Relaxed surfaces of CsAgAl2Zn12 (P-62m)

Miller indices refer to the conventional cell with roughly a = 4.6 Å, c = 16.1 Å. A slab's termination, or an adsorbate's site, needn't be the most stable one. Unless it was free, the lattice is the bulk crystal's, which may come from another functional.

A (11-22) slab (5 Ag, 10 Al, 5 Cs and 60 Zn atoms), relaxed in r2SCAN+rVV10 with the first 25 atoms held:
80
Lattice="7.8657 0 0 0 16.9381 0 0 0 27.8653" pbc="T T F"
Zn 2.622 1.867 12.642
Zn 5.244 1.867 12.642
Zn 1.336 4.467 12.565
Zn 3.933 4.455 12.606
Zn 6.53 4.467 12.565
Zn 0 2.131 12.715
Zn 3.933 11.763 13.039
Zn 1.311 12.028 13.113
Zn 6.555 12.028 13.113
Zn 1.336 9.232 13.891
Zn 3.933 9.221 13.933
Zn 6.53 9.232 13.891
Ag 0 6.643 13.971
Al 2.622 6.643 13.971
Al 5.244 6.643 13.971
Cs 3.933 15.112 13.971
Zn 1.311 1.258 14.829
Zn 6.555 1.258 14.829
Zn 0 3.847 14.794
Zn 2.597 3.858 14.753
Zn 5.269 3.858 14.753
Zn 3.933 1.522 14.903
Zn 0 11.154 15.227
Zn 2.622 11.419 15.3
Zn 5.244 11.419 15.3
Zn 1.308 5.879 8.244
Zn 6.558 5.879 8.244
Zn 3.933 5.918 8.272
Zn 0 3.635 8.397
Zn 2.631 3.647 8.387
Zn 5.234 3.647 8.387
Cs 3.933 16.931 8.37
Al 2.616 8.141 9.028
Al 5.25 8.141 9.028
Ag 0 8.126 9.065
Zn 1.32 10.461 9.514
Zn 3.933 10.461 9.536
Zn 6.546 10.461 9.514
Zn 1.31 2.654 10.433
Zn 6.556 2.654 10.433
Zn 3.933 2.797 10.527
Zn 0 5.309 10.54
Zn 2.618 5.257 10.52
Zn 5.248 5.257 10.52
Zn 0 12.266 10.824
Zn 2.616 12.37 10.818
Zn 5.25 12.37 10.818
Ag 3.933 7.429 11.475
Cs 0 15.784 11.477
Al 1.318 7.412 11.579
Al 6.548 7.412 11.579
Zn 0 9.775 11.761
Zn 2.608 9.804 11.767
Zn 5.257 9.804 11.767
Zn 0 8.336 16.141
Zn 2.588 8.358 16.08
Zn 5.277 8.358 16.08
Al 1.33 5.861 16.317
Ag 3.933 5.89 16.34
Al 6.536 5.861 16.317
Cs 0 14.408 16.262
Zn 2.623 0.6 16.977
Zn 5.242 0.6 16.977
Zn 1.35 3.01 17.03
Zn 6.516 3.01 17.03
Zn 0 0.84 17.069
Zn 3.933 2.959 17.162
Zn 3.933 10.384 17.212
Zn 1.312 10.527 17.306
Zn 6.554 10.527 17.306
Ag 0 4.809 18.475
Al 2.615 4.732 18.599
Al 5.251 4.732 18.599
Zn 2.604 9.008 18.837
Zn 5.262 9.008 18.837
Cs 3.933 13.67 18.802
Zn 0 9.022 18.869
Zn 3.933 6.886 19.117
Zn 1.321 6.897 19.293
Zn 6.545 6.897 19.293

A (0001) slab (2 Ag, 4 Al, 2 Cs and 24 Zn atoms), relaxed in r2SCAN+rVV10:
32
Lattice="4.5413 0 0 0 7.8657 0 0 0 32.6979" pbc="T T F"
Cs 4.53 0 8.423
Zn 2.273 1.31 11.425
Zn 4.538 2.625 11.431
Zn 2.268 3.933 11.438
Zn 4.538 5.24 11.431
Zn 2.273 6.555 11.425
Zn 0.007 0 11.764
Zn 1.506 2.608 13.841
Zn 3.796 3.933 13.824
Zn 1.506 5.258 13.841
Zn 1.542 0 13.943
Zn 3.767 1.339 13.925
Zn 3.767 6.527 13.925
Al 0.006 2.621 16.318
Ag 2.276 3.933 16.281
Al 0.006 5.244 16.318
Ag 0.005 0 16.417
Al 2.277 1.312 16.38
Al 2.277 6.554 16.38
Zn 1.497 2.594 18.773
Zn 3.813 3.933 18.755
Zn 1.497 5.272 18.773
Zn 1.526 0 18.874
Zn 3.776 1.325 18.857
Zn 3.776 6.541 18.857
Zn 2.277 3.933 20.934
Zn 4.539 0 21.26
Zn 2.267 1.308 21.267
Zn 0.003 2.623 21.273
Zn 0.003 5.243 21.273
Zn 2.267 6.558 21.267
Cs 2.26 3.933 24.275

A (11-20) slab (5 Ag, 10 Al, 5 Cs and 60 Zn atoms), relaxed in r2SCAN+rVV10 with the first 32 atoms held:
80
Lattice="7.8657 0 0 0 16.3179 0 0 0 26.2338" pbc="T T F"
Cs 0 0 11.232
Zn 2.622 3.201 11.232
Zn 5.244 3.201 11.232
Zn 0 3.476 11.232
Ag 0 8.159 11.232
Al 2.622 8.159 11.232
Al 5.244 8.159 11.232
Zn 0 12.842 11.232
Zn 2.622 13.117 11.232
Zn 5.244 13.117 11.232
Zn 2.597 5.686 12.731
Zn 5.269 5.686 12.731
Zn 2.597 10.632 12.731
Zn 5.269 10.632 12.731
Zn 0 5.686 12.774
Zn 0 10.632 12.774
Cs 3.933 0 13.503
Zn 1.311 3.201 13.503
Zn 6.555 3.201 13.503
Zn 3.933 3.476 13.503
Al 1.311 8.159 13.503
Ag 3.933 8.159 13.503
Al 6.555 8.159 13.503
Zn 3.933 12.842 13.503
Zn 1.311 13.117 13.503
Zn 6.555 13.117 13.503
Zn 1.336 5.686 15.002
Zn 3.933 5.686 15.045
Zn 6.53 5.686 15.002
Zn 1.336 10.632 15.002
Zn 3.933 10.632 15.045
Zn 6.53 10.632 15.002
Cs 3.933 0 8.068
Zn 0 5.752 8.275
Zn 2.621 5.766 8.266
Zn 5.245 5.766 8.266
Zn 0 10.566 8.275
Zn 2.621 10.552 8.266
Zn 5.245 10.552 8.266
Al 1.315 8.159 8.657
Ag 3.933 8.159 8.683
Al 6.551 8.159 8.657
Zn 1.318 3.567 8.952
Zn 3.933 3.625 8.987
Zn 6.548 3.567 8.952
Zn 3.933 12.693 8.987
Zn 1.318 12.751 8.952
Zn 6.548 12.751 8.952
Zn 1.319 5.788 10.572
Zn 3.933 5.817 10.574
Zn 6.547 5.788 10.572
Zn 1.319 10.53 10.572
Zn 3.933 10.501 10.574
Zn 6.547 10.53 10.572
Zn 0 3.453 15.62
Zn 0 12.865 15.62
Zn 2.623 3.078 15.652
Zn 5.242 3.078 15.652
Zn 2.623 13.24 15.652
Zn 5.242 13.24 15.652
Ag 0 8.159 15.787
Al 2.599 8.159 15.822
Al 5.267 8.159 15.822
Cs 0 0 16.302
Zn 0 5.927 17.515
Zn 2.595 5.923 17.502
Zn 5.271 5.923 17.502
Zn 0 10.391 17.515
Zn 2.595 10.395 17.502
Zn 5.271 10.395 17.502
Zn 3.933 3.775 17.717
Zn 3.933 12.543 17.717
Zn 1.316 3.709 17.754
Zn 6.55 3.709 17.754
Zn 1.316 12.609 17.754
Zn 6.55 12.609 17.754
Ag 3.933 8.159 18.174
Al 1.305 8.159 18.307
Al 6.56 8.159 18.307
Cs 3.933 0 18.57

A (11-21) slab (5 Ag, 10 Al, 5 Cs and 60 Zn atoms), relaxed in r2SCAN+rVV10 with the first 32 atoms held:
80
Lattice="7.8657 0 0 3.9329 16.4752 0 0 0 27.1836" pbc="T T F"
Ag 3.933 7.768 11.563
Al 6.555 7.768 11.563
Al 9.177 7.768 11.563
Zn 3.933 12.407 12.209
Zn 6.555 12.679 12.247
Zn 9.177 12.679 12.247
Zn 1.336 5.112 12.708
Zn 6.53 5.112 12.708
Cs 3.933 15.849 12.688
Zn 3.933 5.106 12.75
Zn 2.622 2.545 13.129
Zn 5.244 2.545 13.129
Zn 7.866 2.817 13.167
Zn 3.933 10.005 13.432
Zn 6.53 10.011 13.389
Zn 9.202 10.011 13.389
Al 2.622 7.455 13.812
Al 5.244 7.455 13.812
Ag 7.866 7.455 13.812
Zn 7.866 12.094 14.458
Zn 5.244 12.366 14.496
Zn 10.488 12.366 14.496
Cs 7.866 15.536 14.937
Zn 2.597 4.799 14.957
Zn 5.269 4.799 14.957
Zn 7.866 4.793 14.999
Zn 1.311 2.232 15.378
Zn 6.555 2.232 15.378
Zn 3.933 2.504 15.416
Zn 2.597 9.698 15.638
Zn 5.269 9.698 15.638
Zn 7.866 9.692 15.681
Cs 7.866 0.296 7.781
Zn 3.933 5.869 8.305
Zn 6.544 5.887 8.277
Zn 9.187 5.887 8.277
Zn 2.621 3.606 8.659
Zn 5.245 3.606 8.659
Zn 7.866 3.717 8.7
Zn 6.544 10.577 8.93
Zn 9.188 10.577 8.93
Al 2.621 8.191 8.952
Al 5.245 8.191 8.952
Ag 7.866 8.183 8.996
Zn 3.933 10.586 8.954
Zn 5.251 12.672 9.929
Zn 10.481 12.672 9.929
Zn 7.866 12.556 9.953
Cs 7.866 16.161 10.249
Zn 2.614 5.52 10.578
Zn 5.252 5.52 10.578
Zn 7.866 5.586 10.589
Zn 1.305 2.9 10.837
Zn 6.56 2.9 10.837
Zn 3.933 3.141 10.904
Zn 2.61 10.219 11.228
Zn 5.255 10.219 11.228
Zn 7.866 10.181 11.221
Al 6.535 7.139 16.192
Al 9.196 7.139 16.192
Ag 3.933 7.197 16.185
Zn 3.933 11.866 16.589
Zn 6.556 11.984 16.643
Zn 9.175 11.984 16.643
Zn 1.33 4.378 17.304
Zn 6.536 4.378 17.304
Zn 3.933 4.389 17.387
Zn 2.618 2.073 17.59
Zn 5.248 2.073 17.59
Zn 7.866 2.179 17.594
Zn 2.606 10.624 18.306
Zn 5.259 10.624 18.306
Zn 7.866 10.647 18.347
Ag 7.866 6.39 18.449
Cs 3.933 15.027 18.425
Al 2.613 6.331 18.567
Al 5.253 6.331 18.567
Zn 3.933 8.54 18.805
Zn 6.546 8.575 18.969
Zn 9.186 8.575 18.969

A (11-23) slab (5 Ag, 10 Al, 5 Cs and 60 Zn atoms), relaxed in r2SCAN+rVV10 with the first 39 atoms held:
80
Lattice="7.8657 0 0 3.9329 17.6827 0 0 0 28.5813" pbc="T T F"
Zn 5.244 12.104 12.01
Zn 10.488 12.104 12.01
Ag 3.933 6.655 12.195
Al 6.555 6.655 12.195
Al 9.177 6.655 12.195
Zn 2.622 1.205 12.381
Zn 5.244 1.205 12.381
Zn 2.597 9.234 12.436
Zn 5.269 9.234 12.436
Zn 7.866 1.458 12.487
Zn 7.866 9.217 12.476
Zn 1.336 3.795 12.626
Zn 6.53 3.795 12.626
Zn 3.933 3.778 12.666
Cs 7.866 15.059 13.243
Zn 3.933 10.976 13.999
Zn 6.555 11.23 14.105
Zn 9.177 11.23 14.105
Al 2.622 5.78 14.291
Al 5.244 5.78 14.291
Ag 7.866 5.78 14.291
Zn 1.311 0.33 14.476
Zn 6.555 0.33 14.476
Zn 6.53 8.359 14.532
Zn 9.202 8.359 14.532
Zn 3.933 0.583 14.582
Zn 3.933 8.343 14.571
Zn 2.597 2.92 14.722
Zn 5.269 2.92 14.722
Zn 7.866 2.903 14.761
Cs 3.933 14.184 15.338
Zn 7.866 10.102 16.095
Zn 2.622 10.355 16.2
Zn 5.244 10.355 16.2
Al 1.311 4.905 16.386
Ag 3.933 4.905 16.386
Al 6.555 4.905 16.386
Zn 6.555 17.138 16.572
Zn 9.177 17.138 16.572
Cs 3.933 0.427 7.349
Zn 7.866 3.544 8.351
Zn 2.625 3.606 8.358
Zn 5.241 3.606 8.358
Zn 1.303 5.835 8.622
Zn 6.562 5.835 8.622
Zn 3.933 5.869 8.671
Al 2.617 7.93 9.827
Al 5.249 7.93 9.827
Ag 7.866 7.889 9.862
Zn 1.313 2.222 10.238
Zn 6.552 2.222 10.238
Zn 3.933 2.355 10.363
Zn 3.933 10.313 10.443
Zn 6.54 10.261 10.382
Zn 9.192 10.261 10.382
Zn 2.618 4.785 10.698
Zn 5.248 4.785 10.698
Zn 7.866 4.813 10.711
Cs 3.933 15.951 10.938
Zn 7.866 11.848 11.902
Zn 2.603 7.365 16.626
Zn 5.263 7.365 16.626
Zn 7.866 7.321 16.667
Zn 3.933 17.385 16.664
Zn 1.347 1.861 16.85
Zn 6.519 1.861 16.85
Zn 3.933 1.796 16.962
Zn 3.933 9.317 18.102
Zn 6.556 9.318 18.114
Zn 9.176 9.318 18.114
Cs 7.866 13.174 18.153
Ag 7.866 3.573 18.388
Al 2.612 3.493 18.474
Al 5.254 3.493 18.474
Zn 3.933 5.505 19.38
Zn 2.615 7.647 19.432
Zn 5.25 7.647 19.432
Zn 1.32 5.497 19.541
Zn 6.546 5.497 19.541
Zn 7.866 7.652 19.486

A (11-22) slab (5 Ag, 10 Al, 5 Cs and 60 Zn atoms), relaxed in r2SCAN+rVV10 with the first 27 atoms held:
80
Lattice="7.8657 0 0 0 16.9381 0 0 0 26.5391" pbc="T T F"
Zn 3.933 1.522 11.389
Zn 0 11.154 11.713
Zn 2.622 11.419 11.787
Zn 5.244 11.419 11.787
Al 1.311 6.034 12.645
Ag 3.933 6.034 12.645
Al 6.555 6.034 12.645
Zn 0 8.612 12.606
Zn 2.597 8.623 12.565
Zn 5.269 8.623 12.565
Cs 0 14.503 12.645
Zn 1.336 3.249 13.426
Zn 6.53 3.249 13.426
Zn 2.622 0.649 13.503
Zn 5.244 0.649 13.503
Zn 3.933 3.238 13.468
Zn 0 0.913 13.577
Zn 3.933 10.546 13.901
Zn 1.311 10.81 13.974
Zn 6.555 10.81 13.974
Ag 0 5.425 14.832
Al 2.622 5.425 14.832
Al 5.244 5.425 14.832
Zn 1.336 8.014 14.753
Zn 3.933 8.003 14.794
Zn 6.53 8.014 14.753
Cs 3.933 13.894 14.832
Cs 0 15.683 7.805
Al 1.307 7.809 7.949
Al 6.558 7.809 7.949
Ag 3.933 7.726 8.045
Zn 2.612 10.089 8.306
Zn 5.254 10.089 8.306
Zn 0 10.148 8.375
Zn 1.315 4.41 9.081
Zn 3.933 4.43 9.076
Zn 6.551 4.41 9.081
Zn 2.625 2.126 9.164
Zn 5.241 2.126 9.164
Zn 0 2.182 9.186
Zn 3.933 11.823 9.588
Zn 1.315 12.023 9.593
Zn 6.551 12.023 9.593
Al 2.613 6.632 10.152
Al 5.252 6.632 10.152
Ag 0 6.656 10.165
Cs 3.933 15.279 10.19
Zn 1.32 9.163 10.461
Zn 3.933 9.195 10.492
Zn 6.546 9.163 10.461
Zn 1.305 1.311 11.289
Zn 6.561 1.311 11.289
Zn 0 3.89 11.347
Zn 2.61 3.922 11.338
Zn 5.255 3.922 11.338
Zn 1.316 0.184 15.623
Zn 6.55 0.184 15.623
Zn 3.933 0.368 15.667
Zn 0 2.675 15.719
Zn 2.59 2.663 15.674
Zn 5.275 2.663 15.674
Zn 0 10.423 16.03
Zn 2.623 10.475 16.078
Zn 5.243 10.475 16.078
Ag 3.933 4.584 17.103
Zn 2.603 6.9 17.124
Zn 5.263 6.9 17.124
Al 1.325 4.567 17.289
Al 6.541 4.567 17.289
Zn 0 6.821 17.264
Zn 1.293 8.966 17.564
Zn 3.933 8.974 17.6
Zn 6.573 8.966 17.564
Zn 2.62 16.681 17.818
Zn 5.246 16.681 17.818
Zn 0 16.763 17.809
Zn 1.331 2.024 17.99
Zn 3.933 2.005 18.005
Zn 6.535 2.024 17.99
Cs 0 13.109 18.453

A (11-23) slab (5 Ag, 10 Al, 5 Cs and 60 Zn atoms), relaxed in r2SCAN+rVV10 with the first 31 atoms held:
80
Lattice="7.8657 0 0 3.9329 17.6827 0 0 0 26.6714" pbc="T T F"
Zn 3.933 10.976 12.09
Zn 6.555 11.23 12.195
Zn 9.177 11.23 12.195
Al 2.622 5.78 12.381
Al 5.244 5.78 12.381
Ag 7.866 5.78 12.381
Zn 1.311 0.33 12.566
Zn 6.555 0.33 12.566
Zn 6.53 8.359 12.622
Zn 9.202 8.359 12.622
Zn 3.933 0.583 12.672
Zn 3.933 8.343 12.662
Zn 2.597 2.92 12.812
Zn 5.269 2.92 12.812
Zn 7.866 2.903 12.851
Cs 3.933 14.184 13.428
Zn 7.866 10.102 14.185
Zn 2.622 10.355 14.291
Zn 5.244 10.355 14.291
Al 1.311 4.905 14.476
Ag 3.933 4.905 14.476
Al 6.555 4.905 14.476
Zn 2.597 7.484 14.717
Zn 5.269 7.484 14.717
Zn 6.555 17.138 14.662
Zn 9.177 17.138 14.662
Zn 7.866 7.468 14.757
Zn 3.933 17.391 14.767
Zn 1.336 2.045 14.907
Zn 3.933 2.029 14.947
Zn 6.53 2.045 14.907
Al 2.623 8.09 7.911
Al 5.243 8.089 7.911
Ag 7.866 7.977 8.003
Cs 3.935 16.555 8.109
Zn 1.299 2.492 8.479
Zn 3.933 2.455 8.477
Zn 6.566 2.492 8.479
Zn 6.551 10.308 8.54
Zn 9.18 10.308 8.541
Zn 2.628 4.708 8.646
Zn 5.238 4.708 8.645
Zn 7.866 4.784 8.645
Zn 3.933 10.358 8.594
Ag 3.933 6.764 10.027
Al 6.543 6.753 10.034
Al 9.188 6.753 10.034
Zn 7.866 11.863 10.056
Zn 5.251 12.04 10.066
Zn 10.48 12.039 10.066
Zn 2.623 1.363 10.467
Zn 5.243 1.363 10.467
Zn 7.866 1.477 10.562
Zn 2.613 9.182 10.592
Zn 5.253 9.182 10.592
Zn 7.866 9.196 10.627
Zn 1.319 3.896 10.829
Zn 3.933 3.888 10.848
Zn 6.547 3.896 10.829
Cs 7.866 15.313 10.798
Cs 7.868 13.548 15.261
Zn 6.561 10.23 16.457
Zn 9.171 10.23 16.457
Zn 3.933 10.268 16.455
Ag 7.865 3.848 16.626
Al 2.611 3.842 16.79
Al 5.254 3.842 16.79
Zn 6.542 6.209 16.889
Zn 9.19 6.209 16.889
Zn 5.26 16.629 16.854
Zn 10.471 16.628 16.854
Zn 7.866 16.755 16.912
Zn 3.933 6.151 16.96
Zn 2.594 1.244 17.156
Zn 5.272 1.243 17.156
Zn 7.866 1.181 17.16
Zn 2.64 8.301 17.383
Zn 5.226 8.301 17.383
Zn 7.866 8.298 17.45
Cs 3.936 13.326 18.623

A (21-30) slab (7 Ag, 14 Al, 7 Cs and 84 Zn atoms), relaxed in r2SCAN+rVV10 with the first 43 atoms held:
112
Lattice="12.0151 0 0 0 16.3179 0 0 0 26.8042" pbc="T T F"
Zn 4.291 3.201 11.677
Zn 8.323 5.686 11.668
Al 4.291 8.159 11.677
Zn 8.323 10.632 11.668
Zn 4.291 13.117 11.677
Cs 6.866 0 12.173
Zn 6.866 3.476 12.173
Zn 10.865 5.686 12.201
Ag 6.866 8.159 12.173
Zn 10.865 10.632 12.201
Zn 6.866 12.842 12.173
Zn 1.409 5.686 12.649
Zn 1.409 10.632 12.649
Zn 9.44 3.201 12.668
Al 9.44 8.159 12.668
Zn 9.44 13.117 12.668
Zn 0 3.201 13.164
Zn 4.032 5.686 13.154
Al 0 8.159 13.164
Zn 4.032 10.632 13.154
Zn 0 13.117 13.164
Cs 2.575 0 13.659
Zn 2.575 3.476 13.659
Zn 6.574 5.686 13.687
Ag 2.575 8.159 13.659
Zn 6.574 10.632 13.687
Zn 2.575 12.842 13.659
Zn 9.133 5.686 14.136
Zn 9.133 10.632 14.136
Zn 5.149 3.201 14.155
Al 5.149 8.159 14.155
Zn 5.149 13.117 14.155
Zn 11.756 5.686 14.641
Zn 11.756 10.632 14.641
Zn 7.724 3.201 14.65
Al 7.724 8.159 14.65
Zn 7.724 13.117 14.65
Cs 10.299 0 15.146
Zn 10.299 3.476 15.146
Ag 10.299 8.159 15.146
Zn 10.299 12.842 15.146
Zn 2.283 5.686 15.174
Zn 2.283 10.632 15.174
Zn 2.368 5.834 8.272
Zn 2.368 10.484 8.272
Cs 3.99 0 8.372
Al 0.971 8.159 8.446
Zn 4.934 5.799 8.751
Zn 4.934 10.519 8.751
Zn 1.154 3.66 8.854
Zn 1.154 12.658 8.854
Ag 3.592 8.159 8.967
Zn 3.608 3.642 9.187
Zn 7.457 5.763 9.199
Zn 7.457 10.554 9.199
Zn 3.608 12.676 9.187
Al 6.128 8.159 9.322
Cs 10.957 0 9.559
Zn 6.108 3.566 9.667
Zn 9.971 5.732 9.687
Zn 9.971 10.586 9.687
Zn 6.108 12.752 9.667
Al 8.632 8.159 9.882
Zn 8.613 3.485 10.12
Zn 0.497 5.864 10.067
Zn 0.497 10.453 10.067
Zn 8.613 12.833 10.12
Ag 11.13 8.159 10.425
Zn 11.168 3.55 10.591
Zn 11.168 12.768 10.591
Zn 3.103 5.781 10.775
Zn 3.103 10.537 10.775
Al 1.714 8.159 11.073
Zn 1.745 3.265 11.234
Zn 1.745 13.053 11.234
Zn 5.705 5.778 11.266
Zn 5.705 10.54 11.266
Zn 0.855 3.174 15.534
Zn 0.855 13.144 15.534
Zn 4.799 5.767 15.649
Zn 4.799 10.551 15.649
Al 0.834 8.159 15.713
Zn 3.46 3.179 16.007
Zn 3.46 13.139 16.007
Al 3.456 8.159 16.229
Zn 7.472 5.882 16.281
Zn 7.472 10.436 16.281
Zn 6.11 3.648 16.678
Zn 6.11 12.67 16.678
Ag 6.063 8.159 16.844
Zn 9.959 5.908 16.94
Zn 9.959 10.41 16.94
Zn 8.646 3.652 17.014
Zn 8.646 12.666 17.014
Al 8.574 8.159 17.328
Zn 0.431 5.918 17.396
Zn 0.431 10.4 17.396
Zn 11.196 3.668 17.479
Zn 11.196 12.65 17.479
Cs 6.252 0 17.553
Zn 1.697 3.721 17.854
Zn 2.963 5.933 17.85
Al 11.077 8.159 17.936
Zn 2.963 10.385 17.85
Zn 1.697 12.597 17.854
Zn 5.503 5.849 18.15
Zn 5.503 10.469 18.15
Zn 4.199 3.707 18.322
Ag 1.656 8.159 18.275
Zn 4.199 12.611 18.322
Cs 1.39 0 18.639
Al 4.269 8.159 18.874
